VNi7Ge2 (I4/mmm)

VNi7Ge2 was derived from VPt7Ge2 (I4/mmm; itself a constructed crystal) by replacing Pt by Ni.

PBEsol: plane-wave DFT (VASP), gave the structure
MACE-MPA-0: machine-learned potential, relaxed for itself

Computing times, on virtual CPUs of a shared Intel Xeon server
Method | k-points | One run
PBEsol (VASP) | 8×8×8 | not given
MACE-MPA-0 | n/a | under 1 s on 1 CPU
PBEsol+DMFT (w2dynamics) | 10×10×10 | 17 min on 16 CPUs
One run is the wall time to compute the 10-atom cell from scratch, at fixed geometry with those k-points, plus any analysis of its bands, orbitals and charges, which differs between methods. DMFT's k-points and times are for primitive cells, which can have fewer atoms, and one run covers its bands and all the iterations of its loop.

The properties listed below are for a state with no moment on Ni. The density of states is a broadened average over interpolated bands, and can be 20% or more from the value at the Fermi level itself.

{"space_group": "I4/mmm (No. 139)", "abc_angstrom": [3.534, 3.534, 19.457], "angles": [90, 90, 90], "sites": [["V", "2a", 0, 0, 0], ["Ge", "4e", 0, 0, 0.3297], ["Ni", "2b", 0, 0, 0.5], ["Ni", "4d", 0, 0.5, 0.25], ["Ni", "8g", 0, 0.5, 0.088]]}

At 0 K, MACE-MPA-0 finds it unstable, with imaginary vibration in a supercell of 40 atoms (down to 34i cm⁻¹).

Property | PBEsol | MACE-MPA-0
Formation energy (eV/atom) | −0.216 | −0.182
Volume per atom (Å³) | 12.15 | 12.70
Bulk modulus (GPa) | n/a | 159
Density of states at E_F (states/eV per atom) | 0.44 | n/a

It has no band gap in PBEsol, and the states at the Fermi level are mainly Ni d and V d. Dynamical mean-field theory (PBEsol+DMFT in w2dynamics; U = 8.5 eV and J = 0.93 eV on Ni d; U = 4.9 eV and J = 0.64 eV on V d) describes the paramagnet at 600 K. Such results depend on U and J. The paramagnet is a Fermi liquid. It has a mass enhancement of 1.3 and no large unscreened d moment.